Relaxed structures from a DFT study of interstitial H in amorphous In-Ga oxide (In:Ga = 2:1)

They can include metastable forms and reference structures, such as a clean host or a free molecule. Learned potentials proposed many of the starting structures, and made any amorphous part.

A periodic cell (Ga24HIn48O108, charge -1), relaxed in r2SCAN:
181
Lattice="13.1454 0 0 0 13.1454 0 0 0 13.1454" pbc="T T T"
Ga 4.594 2.496 0.017
In 7.478 0.879 0.117
Ga 10.68 2.651 0.163
O 11.84 6.01 0.31
O 9.682 8.236 0.473
O 4.638 6.456 0.566
O 11.261 10.831 0.59
In 12.107 12.771 0.594
O 8.961 12.722 0.72
O 7.168 5.438 0.831
O 2.33 8.599 0.847
O 3.493 11.452 0.842
O 3.766 0.923 0.909
O 7.267 9.779 0.885
O 5.96 12.652 0.904
O 0.617 0.956 1.028
O 6.196 2.335 1.045
O 8.964 2.255 0.959
O 3.322 3.506 1.04
O 1.451 5.682 1.006
In 7.749 7.513 1.009
In 9.198 10.663 0.969
In 12.974 4.499 1.48
In 5.498 10.754 1.606
Ga 12.572 9.802 1.654
O 1.026 10.922 1.752
O 11.408 3.041 1.95
In 10.818 6.893 1.861
In 2.252 12.91 1.897
In 7.829 3.804 1.998
O 12.778 7.95 2.111
In 5.285 0.936 2.494
O 4.467 9.217 2.507
O 11.393 0.056 2.565
In 9.197 0.661 2.567
O 9.288 5.465 2.597
In 5.28 5.973 2.566
Ga 2.831 3.639 2.764
O 6.827 7.401 2.834
In 2.424 9.562 2.764
In 12.844 1.655 2.893
O 9.248 11.34 2.97
O 1.026 3.373 3.052
O 6.204 4.247 3.245
O 12.125 5.556 3.206
O 9.922 8.098 3.287
O 11.863 10.22 3.382
O 7.102 0.694 3.459
O 3.555 5.143 3.522
O 3.873 12.744 3.534
O 8.92 2.729 3.589
O 1.28 0.428 3.732
O 3.931 2.358 3.71
Ga 0.264 6.909 3.672
O 6.167 11.038 3.714
In 10.515 4.082 3.775
O 1.883 7.906 3.878
Ga 10.92 11.788 3.899
In 5.721 8.8 4.196
In 8.561 6.855 4.327
O 1.584 10.641 4.525
O 11.95 2.596 4.607
Ga 10.917 8.965 4.582
In 8.086 10.93 4.633
O 9.624 0.177 4.653
O 4.787 7.022 4.702
Ga 4.671 11.578 4.74
In 5.124 3.739 4.926
O 1.217 5.714 4.859
Ga 0.798 12.222 4.948
Ga 2.943 6.512 4.976
O 7.663 8.803 4.975
In 7.973 1.607 5.133
O 12.458 7.861 5.086
In 3.105 1.144 5.257
In 0.384 3.883 5.283
O 4.288 9.909 5.34
O 10.158 10.569 5.321
O 12.153 12.453 5.287
O 9.835 5.257 5.431
O 7.214 5.868 5.54
In 1.068 9.024 5.741
In 11.093 1.096 5.935
O 9.941 7.982 6.023
O 6.797 3.107 6.062
O 1.843 2.734 6.223
O 4.103 5.176 6.23
O 4.413 12.663 6.224
Ga 5.668 6.348 6.401
In 11.339 6.491 6.441
O 1.721 13.019 6.394
O 2.531 7.719 6.477
O 4.433 2.289 6.55
O 9.51 2.434 6.636
O 7.402 10.817 6.595
In 8.218 4.479 6.817
O 12.327 4.723 6.781
O 7.277 0.612 6.922
O 12.665 10.023 7.01
In 8.31 8.933 7.081
O 5.767 8.015 7.223
In 10.915 11.15 7.181
In 3.941 9.104 7.257
O 12.337 1.894 7.396
O 2.157 10.406 7.481
Ga 3.111 12.057 7.508
In 3.19 3.887 7.589
O 10.252 13.06 7.607
Ga 6.005 2.033 7.676
In 6.336 12.046 7.804
O 6.412 5.379 7.941
Ga 8.857 1.197 8.007
In 1.03 1.35 7.951
In 11.254 3.521 8.162
O 4.541 11.051 8.326
O 9.596 10.106 8.401
O 9.489 4.718 8.502
O 11.223 6.945 8.513
Ga 0.64 10.043 8.48
O 7.569 2.498 8.661
O 8.199 7.547 8.673
O 2.561 0.106 8.849
O 2.162 5.422 8.86
O 5.467 0.605 9.021
O 2.069 2.8 9.03
O 4.796 3.229 8.967
O 0.657 8.325 9.127
Ga 9.547 6.441 9.178
In 6.145 7.615 9.275
O 3.833 8.513 9.307
O 10.067 1.994 9.373
O 7.813 12.291 9.409
Ga 5.843 4.627 9.517
O 12.421 4.084 9.813
Ga 1.109 4.269 9.844
In 2.33 7.227 9.849
O 0.13 11.188 9.753
Ga 12.251 7.625 9.874
O 6.35 9.569 9.876
Ga 9.1 11.021 9.918
In 3.761 1.67 10.066
O 0.047 1.073 10.165
In 11.202 0.634 10.394
O 5.155 6.173 10.367
In 4.374 10.315 10.366
Ga 6.549 0.113 10.52
In 8.576 3.051 10.499
O 10.622 11.846 10.616
In 1.439 12.628 10.615
O 7.228 4.545 10.713
O 11.158 8.791 10.806
O 9.928 6.458 10.976
O 13.129 6.51 11.057
H 2.11 9.495 11.246
O 7.832 1.21 11.289
O 3.222 11.75 11.379
O 1.666 3.951 11.54
O 8.864 9.977 11.499
In 12.056 10.51 11.502
O 5.885 11.772 11.506
O 2.405 1.139 11.583
In 11.561 5.054 11.558
O 5.068 1.139 11.742
Ga 9.552 8.147 11.713
O 9.982 3.682 11.914
O 2.636 6.964 11.895
In 6.815 9.696 11.899
O 4.695 3.983 12.022
O 7.456 7.593 12.046
In 0.715 2.124 12.137
In 6.168 5.598 12.197
O 0.326 11.932 12.319
O 4.766 9.317 12.377
O 11.299 1.061 12.484
Ga 4.425 12.687 12.672
O 12.47 3.462 12.813
In 2.961 5.02 12.773
In 1.912 10.407 12.832
O 13.095 9.247 12.927
In 0.571 7.272 13.108
Ga 3.776 7.957 13.068

A periodic cell (Ga24HIn48O108, charge -1), relaxed in HSE06:
181
Lattice="13.1454 0 0 0 13.1454 0 0 0 13.1454" pbc="T T T"
Ga 4.58 2.497 0.023
In 7.458 0.898 0.139
Ga 10.672 2.654 0.175
O 11.821 5.991 0.315
O 9.665 8.201 0.477
O 4.636 6.465 0.559
O 11.238 10.839 0.595
In 12.114 12.768 0.6
O 7.174 5.442 0.819
O 2.333 8.594 0.839
O 3.475 11.468 0.831
O 8.906 12.745 0.79
O 3.763 0.927 0.924
O 7.27 9.803 0.876
O 5.94 12.654 0.911
O 0.616 0.954 1.016
O 8.942 2.289 0.97
O 3.284 3.496 1.03
O 1.422 5.683 0.967
In 7.731 7.515 0.998
In 9.183 10.701 1
O 6.175 2.335 1.053
In 12.964 4.499 1.473
In 5.501 10.767 1.615
Ga 12.554 9.799 1.652
O 1.02 10.904 1.755
In 10.802 6.882 1.858
In 2.253 12.918 1.885
O 11.409 3.042 1.954
In 7.823 3.828 2.013
O 12.749 7.945 2.112
In 5.285 0.938 2.494
O 4.448 9.28 2.544
O 11.394 0.062 2.556
In 9.205 0.711 2.577
O 9.282 5.463 2.607
In 5.264 5.988 2.559
Ga 2.83 3.651 2.761
O 6.802 7.417 2.813
In 2.403 9.552 2.75
In 12.847 1.658 2.884
O 1.024 3.376 3.042
O 9.249 11.311 3
O 6.185 4.269 3.235
O 12.119 5.552 3.197
O 9.921 8.077 3.297
O 11.851 10.222 3.379
O 7.101 0.738 3.456
O 3.531 5.179 3.482
O 8.921 2.748 3.601
O 3.889 12.765 3.555
O 1.276 0.415 3.694
O 3.936 2.383 3.723
Ga 0.243 6.912 3.671
O 6.181 11.041 3.725
In 10.519 4.085 3.777
O 1.86 7.909 3.864
Ga 10.915 11.797 3.897
In 5.706 8.798 4.205
In 8.552 6.853 4.321
O 1.581 10.635 4.523
O 9.649 0.206 4.631
O 11.969 2.598 4.606
Ga 10.916 8.965 4.573
In 8.088 10.878 4.639
O 4.775 7.024 4.697
Ga 4.685 11.58 4.746
O 1.21 5.716 4.848
In 5.157 3.729 4.928
Ga 2.93 6.527 4.945
Ga 0.81 12.228 4.927
O 7.644 8.779 4.992
In 7.989 1.593 5.138
O 12.453 7.862 5.093
In 3.149 1.143 5.255
In 0.395 3.889 5.274
O 10.167 10.566 5.33
O 12.166 12.462 5.271
O 9.834 5.266 5.418
O 4.329 9.921 5.378
O 7.207 5.86 5.519
In 1.052 9.032 5.733
In 11.113 1.099 5.932
O 9.949 7.98 6.02
O 6.823 3.09 6.055
O 1.859 2.743 6.212
O 4.119 5.149 6.208
O 4.426 12.663 6.23
Ga 5.666 6.329 6.396
In 11.332 6.482 6.44
O 2.514 7.739 6.449
O 1.752 13.035 6.357
O 4.456 2.287 6.554
O 9.528 2.427 6.633
O 7.433 10.8 6.608
In 8.227 4.483 6.79
O 12.312 4.71 6.758
O 7.286 0.599 6.927
O 12.683 10.043 7.022
In 8.368 8.94 7.087
O 5.703 7.966 7.25
In 10.929 11.156 7.175
In 3.921 9.098 7.267
O 12.349 1.871 7.421
O 2.166 10.421 7.49
Ga 3.131 12.058 7.514
In 3.219 3.885 7.59
O 10.248 13.054 7.563
Ga 6.025 2.012 7.68
In 6.359 12.026 7.811
In 1.073 1.37 7.881
O 6.439 5.334 7.911
Ga 8.88 1.199 7.995
In 11.267 3.513 8.164
O 4.557 11.058 8.334
O 9.627 10.118 8.404
O 9.512 4.732 8.451
O 11.223 6.963 8.5
Ga 0.655 10.047 8.491
O 8.198 7.542 8.647
O 7.584 2.467 8.673
O 2.537 0.113 8.833
O 2.171 5.418 8.861
O 5.476 0.597 9.03
O 2.076 2.797 9.007
O 4.803 3.224 8.975
O 0.649 8.332 9.145
Ga 9.553 6.439 9.161
In 6.155 7.625 9.271
O 3.788 8.533 9.315
O 10.077 1.976 9.382
O 7.806 12.258 9.423
Ga 5.884 4.613 9.498
O 12.427 4.11 9.796
Ga 1.117 4.255 9.829
In 2.314 7.224 9.84
O 0.158 11.183 9.773
Ga 12.235 7.631 9.879
O 6.324 9.555 9.893
Ga 9.121 11.018 9.925
In 3.776 1.656 10.057
O 0.032 1.09 10.274
O 5.214 6.163 10.346
In 4.365 10.313 10.373
Ga 6.553 0.09 10.528
In 11.197 0.655 10.465
In 8.572 3.005 10.518
O 10.638 11.854 10.614
In 1.434 12.645 10.623
O 7.229 4.493 10.729
O 11.159 8.802 10.819
O 9.938 6.468 10.954
O 13.099 6.522 11.072
O 7.825 1.182 11.314
H 2.106 9.501 11.278
O 3.22 11.758 11.362
O 1.667 3.956 11.527
O 8.852 9.964 11.482
In 12.066 10.514 11.5
O 5.877 11.767 11.517
O 2.426 1.15 11.567
In 11.562 5.043 11.559
Ga 9.549 8.145 11.721
O 5.065 1.142 11.752
O 10 3.66 11.894
O 2.638 6.952 11.873
In 6.811 9.693 11.899
O 4.688 3.999 12.05
In 0.749 2.137 12.146
O 7.452 7.597 12.05
In 6.171 5.58 12.193
O 0.322 11.923 12.33
O 4.766 9.312 12.373
O 11.213 1.03 12.542
Ga 4.417 12.689 12.666
O 12.473 3.442 12.817
In 2.95 5.021 12.771
In 1.902 10.408 12.844
O 13.077 9.244 12.939
Ga 3.764 7.952 13.04
In 0.545 7.274 13.101

A periodic cell (Ga24HIn48O108, charge -1), relaxed in r2SCAN:
181
Lattice="13.1454 0 0 0 13.1454 0 0 0 13.1454" pbc="T T T"
Ga 10.733 2.674 0.143
Ga 4.848 2.764 0.086
O 11.944 6.039 0.324
O 4.674 6.562 0.478
O 9.724 8.15 0.506
O 11.196 10.779 0.649
O 3.26 11.705 0.616
In 11.922 12.78 0.579
O 8.963 12.723 0.677
O 7.028 5.177 0.842
O 2.264 8.686 0.825
O 5.784 12.71 0.806
O 1.532 5.706 0.931
O 7.234 9.847 0.902
O 0.536 0.911 1.012
O 9.063 2.201 0.981
In 9.127 10.668 1.02
O 3.65 1.212 1.075
O 6.312 2.235 1.133
O 3.839 3.922 1.234
In 7.982 7.07 1.161
In 13.071 4.502 1.444
In 5.353 10.785 1.354
Ga 12.503 9.854 1.744
O 0.943 10.941 1.817
O 11.448 3.122 1.937
In 10.94 6.952 1.892
In 7.785 3.615 2.044
In 2.206 13.016 1.951
O 12.828 8.023 2.136
In 5.27 5.724 2.346
O 4.356 9.316 2.394
In 9.13 0.635 2.539
In 5.308 0.914 2.491
O 9.257 5.612 2.469
O 11.36 0.087 2.584
Ga 2.929 3.663 2.8
O 6.726 7.28 2.776
In 2.339 9.578 2.82
In 12.818 1.687 2.876
O 1.121 3.352 2.924
O 9.219 11.435 2.998
O 12.168 5.579 3.176
O 6.256 4.193 3.342
O 9.957 8.144 3.3
O 7.114 0.69 3.534
O 11.82 10.282 3.463
O 3.831 12.764 3.524
O 8.952 2.771 3.634
O 3.602 5.2 3.596
O 6.12 11.039 3.604
In 10.54 4.13 3.716
Ga 0.278 6.913 3.727
O 1.215 0.459 3.759
O 3.964 2.389 3.787
O 1.881 7.9 3.919
In 5.677 8.791 4
Ga 10.873 11.855 3.984
In 8.557 6.928 4.321
O 11.99 2.65 4.605
Ga 10.887 9.024 4.642
O 1.519 10.641 4.553
In 8.004 10.95 4.592
O 9.672 0.251 4.698
Ga 4.675 11.57 4.679
O 1.229 5.688 4.873
O 4.76 7.149 4.856
O 7.611 8.841 4.877
In 5.162 3.762 5.012
Ga 2.971 6.497 5.022
Ga 0.779 12.242 4.968
O 12.433 7.864 5.097
In 8.007 1.629 5.183
O 4.225 9.903 5.226
In 3.165 1.148 5.294
In 0.407 3.877 5.36
O 9.865 5.302 5.362
O 10.108 10.624 5.386
O 12.146 12.471 5.38
O 7.25 5.917 5.529
In 1.054 9.023 5.795
In 11.134 1.147 5.973
O 9.885 8.004 6.033
O 6.853 3.134 6.147
O 4.446 12.645 6.197
O 1.882 2.735 6.276
O 4.108 5.19 6.269
Ga 5.699 6.448 6.367
In 11.323 6.531 6.444
O 1.76 13.023 6.39
O 2.503 7.703 6.53
O 4.489 2.277 6.605
O 7.346 10.867 6.55
O 9.58 2.501 6.679
In 8.258 4.557 6.79
O 12.33 4.773 6.801
O 7.372 0.662 7.017
In 8.234 8.984 7.042
O 12.629 9.932 7.03
O 5.899 8.145 7.201
In 3.98 9.111 7.16
In 10.939 11.176 7.259
O 12.417 1.947 7.394
O 2.128 10.398 7.48
Ga 3.133 12.01 7.483
In 3.252 3.859 7.626
Ga 6.057 2.079 7.786
In 6.32 12.109 7.793
O 10.341 13.13 7.788
O 6.388 5.478 7.884
In 1.081 1.306 7.965
Ga 8.928 1.32 8.062
In 11.341 3.564 8.201
O 4.571 11.013 8.274
O 9.542 10.143 8.396
O 9.535 4.772 8.508
O 11.254 6.963 8.518
Ga 0.621 10.027 8.507
O 8.214 7.623 8.687
O 7.627 2.538 8.77
O 2.575 0.006 8.866
O 2.213 5.312 8.943
O 4.866 3.263 8.998
O 5.504 0.647 9.069
O 2.175 2.687 9.085
Ga 9.553 6.522 9.197
In 6.142 7.632 9.224
O 0.745 8.338 9.212
O 3.892 8.501 9.202
O 10.126 2.099 9.449
Ga 5.819 4.739 9.476
O 7.612 12.074 9.536
O 12.934 11.247 9.554
In 2.47 7.173 9.774
O 12.545 4.027 9.853
Ga 12.333 7.59 9.869
Ga 1.229 4.129 9.959
Ga 9.007 10.926 9.969
In 3.784 1.591 10.094
O 6.3 9.514 10.095
O 0.111 1.018 10.165
In 11.235 0.569 10.284
O 5.029 6.25 10.296
In 4.315 10.301 10.343
In 8.705 3.473 10.361
O 7.363 5.043 10.437
In 1.346 12.402 10.492
O 10.44 11.874 10.733
Ga 6.452 13.086 10.67
O 11.209 8.747 10.785
O 2.314 10.57 10.918
O 9.991 6.438 10.98
O 0.051 6.469 11.058
O 4.953 12.078 11.268
O 8.851 9.807 11.509
In 11.935 10.527 11.47
O 1.897 3.676 11.613
In 11.69 5.043 11.586
O 2.468 0.643 11.657
Ga 9.694 8.094 11.77
O 4.934 1.481 11.854
O 7.542 2.742 11.945
O 2.641 7.103 11.868
O 10.067 3.816 11.97
O 4.777 4.162 11.978
In 6.222 5.669 12.113
In 6.839 9.343 12.051
In 0.772 1.899 12.175
O 7.497 7.386 12.256
O 0.135 11.967 12.266
O 11.298 1.094 12.402
O 4.762 9.477 12.549
H 8.029 3.228 12.623
In 3.036 5.1 12.734
Ga 4.152 13.098 12.732
O 12.605 3.41 12.803
O 13.076 9.274 12.847
In 7.508 0.789 12.891
In 1.705 10.498 12.928
In 0.609 7.318 13.078
Ga 3.764 8.058 13.138

A periodic cell (Ga24HIn48O108, charge -1), relaxed in HSE06:
181
Lattice="13.1454 0 0 0 13.1454 0 0 0 13.1454" pbc="T T T"
Ga 4.838 2.763 0.102
Ga 10.782 2.718 0.184
O 11.954 6.038 0.327
O 4.638 6.555 0.48
O 9.719 8.104 0.492
O 11.149 10.824 0.636
O 3.213 11.713 0.616
In 12.004 12.784 0.624
O 8.848 12.813 0.735
O 2.257 8.694 0.794
O 5.715 12.677 0.814
O 6.998 5.19 0.87
O 1.526 5.73 0.892
O 7.241 9.93 0.857
O 0.573 0.931 1.016
In 9.094 10.78 1.045
O 3.65 1.2 1.093
O 6.307 2.212 1.122
O 9.136 2.351 1.06
O 3.794 3.896 1.219
In 7.992 7.045 1.165
In 5.315 10.746 1.319
In 13.098 4.53 1.46
Ga 12.463 9.854 1.718
O 0.907 10.935 1.806
In 10.938 6.955 1.887
O 11.507 3.157 1.972
In 7.742 3.622 2.047
In 2.224 13.032 1.963
O 12.807 8.035 2.142
In 5.263 5.77 2.357
In 9.127 0.737 2.532
In 5.314 0.908 2.485
O 9.253 5.653 2.478
O 4.314 9.379 2.452
O 11.368 0.122 2.57
O 6.703 7.327 2.742
Ga 2.938 3.687 2.813
In 2.287 9.571 2.792
In 12.841 1.715 2.89
O 1.134 3.371 2.922
O 9.207 11.463 3.014
O 12.164 5.602 3.175
O 6.216 4.213 3.335
O 9.964 8.149 3.301
O 11.795 10.306 3.435
O 7.113 0.758 3.523
O 3.572 5.26 3.549
O 6.13 11.038 3.621
O 3.847 12.796 3.557
O 1.214 0.455 3.734
O 8.921 2.844 3.672
In 10.543 4.143 3.71
Ga 0.259 6.927 3.741
O 3.961 2.419 3.81
O 1.86 7.91 3.908
In 5.66 8.798 4.018
Ga 10.865 11.892 3.962
In 8.57 6.94 4.318
O 1.514 10.645 4.541
O 9.697 0.32 4.645
O 12.015 2.672 4.621
Ga 10.893 9.044 4.623
In 8.008 10.902 4.582
Ga 4.68 11.565 4.677
O 1.221 5.697 4.878
O 4.762 7.147 4.858
O 7.599 8.819 4.886
In 5.198 3.742 5.026
Ga 2.966 6.514 4.993
Ga 0.782 12.252 4.951
O 12.432 7.885 5.112
In 8.02 1.633 5.188
In 3.205 1.15 5.298
O 4.255 9.912 5.268
O 12.153 12.499 5.345
In 0.412 3.899 5.394
O 9.883 5.322 5.354
O 10.11 10.639 5.363
O 7.266 5.918 5.513
In 1.051 9.044 5.789
In 11.145 1.166 5.965
O 9.894 8.019 6.024
O 6.877 3.131 6.167
O 4.463 12.628 6.209
O 1.895 2.752 6.291
O 4.138 5.164 6.251
Ga 5.713 6.43 6.362
In 11.32 6.54 6.444
O 1.789 13.038 6.355
O 2.491 7.719 6.501
O 7.377 10.841 6.546
O 4.511 2.269 6.603
O 9.586 2.507 6.684
In 8.287 4.561 6.761
O 12.315 4.779 6.814
O 7.357 0.652 6.994
In 8.268 8.976 7.048
O 12.632 9.987 7.015
O 5.861 8.111 7.215
In 3.964 9.095 7.17
In 10.921 11.188 7.225
O 12.428 1.934 7.415
O 2.118 10.401 7.479
Ga 3.132 12.001 7.482
In 3.294 3.854 7.629
In 6.302 12.088 7.728
O 10.296 13.121 7.661
Ga 6.083 2.055 7.791
In 1.114 1.327 7.918
O 6.435 5.448 7.869
Ga 8.947 1.298 8.042
In 11.351 3.556 8.218
O 4.561 10.998 8.274
O 9.572 10.137 8.384
O 9.536 4.758 8.493
O 11.226 6.974 8.507
Ga 0.605 10.045 8.501
O 8.204 7.616 8.684
O 7.646 2.442 8.816
O 2.237 5.302 8.942
O 2.532 13.142 8.85
O 5.479 0.614 9.043
O 4.897 3.252 8.991
O 2.209 2.67 9.078
Ga 9.537 6.497 9.194
In 6.133 7.641 9.22
O 0.704 8.341 9.171
O 3.844 8.481 9.206
O 10.161 2.063 9.442
Ga 5.875 4.721 9.46
O 7.575 11.996 9.474
O 12.946 11.245 9.58
O 12.576 4.052 9.843
In 2.397 7.178 9.757
Ga 1.258 4.105 9.943
Ga 12.296 7.608 9.857
Ga 9.013 10.921 9.944
In 3.806 1.569 10.089
O 6.234 9.487 10.132
O 0.1 1.041 10.271
O 5.113 6.229 10.292
In 4.272 10.281 10.336
In 11.233 0.628 10.442
In 8.721 3.382 10.406
O 7.378 4.919 10.492
In 1.332 12.416 10.498
Ga 6.409 12.976 10.599
O 10.428 11.901 10.711
O 11.214 8.777 10.793
O 2.287 10.572 10.932
O 10.008 6.458 10.965
O 0.032 6.513 11.054
O 4.855 12.077 11.229
O 8.833 9.78 11.456
In 11.915 10.556 11.47
O 2.471 0.641 11.649
O 1.913 3.69 11.604
In 11.724 5.049 11.586
O 2.642 7.096 11.834
Ga 9.712 8.102 11.769
O 4.904 1.489 11.871
O 10.147 3.79 11.93
O 7.744 2.519 12.009
O 4.79 4.163 12.003
In 6.238 5.644 12.12
In 6.844 9.319 12.053
In 0.825 1.927 12.2
O 7.468 7.37 12.28
O 0.122 11.964 12.271
O 11.253 1.082 12.511
O 4.771 9.469 12.592
In 3.046 5.105 12.736
Ga 4.102 13.1 12.719
In 7.345 0.605 12.823
H 8.311 2.791 12.75
O 12.64 3.414 12.826
O 13.036 9.286 12.875
In 1.676 10.502 12.93
In 0.589 7.332 13.071
Ga 3.744 8.043 13.102
